Relaxed crystal structures

Ta3VO8 (Cm), relaxed in r2SCAN:
{"group": "Cm", "cell": {"a": 12.297, "b": 4.014, "c": 6.646, "beta": 106.86}, "sites": [["Ta", "2a", 0, 0, 0], ["Ta", "2a", 0.1093, 0, 0.5957], ["Ta", "2a", 0.3206, 0, 0.0241], ["V", "2a", 0.4201, 0, 0.611], ["O", "2a", 0.0669, 0, 0.2932], ["O", "2a", 0.1514, 0, 0.9377], ["O", "2a", 0.2681, 0, 0.675], ["O", "2a", 0.3587, 0, 0.3055], ["O", "2a", 0.484, 0, 0.9621], ["O", "2a", 0.5902, 0, 0.6019], ["O", "2a", 0.8284, 0, 0.9875], ["O", "2a", 0.9554, 0, 0.6656]]}

NaU3O8 (P-62m), relaxed in r2SCAN:
{"group": "P-62m", "cell": {"a": 6.896, "c": 4.208}, "sites": [["Na", "1a", 0, 0, 0], ["U", "3g", 0.3596, 0, 0.5], ["O", "2d", "1/3", "2/3", 0.5], ["O", "3f", 0.3441, 0, 0], ["O", "3g", 0.7605, 0, 0.5]]}

Ce3NpO8 (R-3m), relaxed in PBEsol:
{"group": "R-3m", "cell": {"a": 3.805, "c": 37.307}, "sites": [["Ce", "3a", 0, 0, 0], ["Ce", "6c", 0, 0, 0.2496], ["Np", "3b", 0, 0, 0.5], ["O", "6c", 0, 0, 0.0635], ["O", "6c", 0, 0, 0.1849], ["O", "6c", 0, 0, 0.3121], ["O", "6c", 0, 0, 0.4405]]}
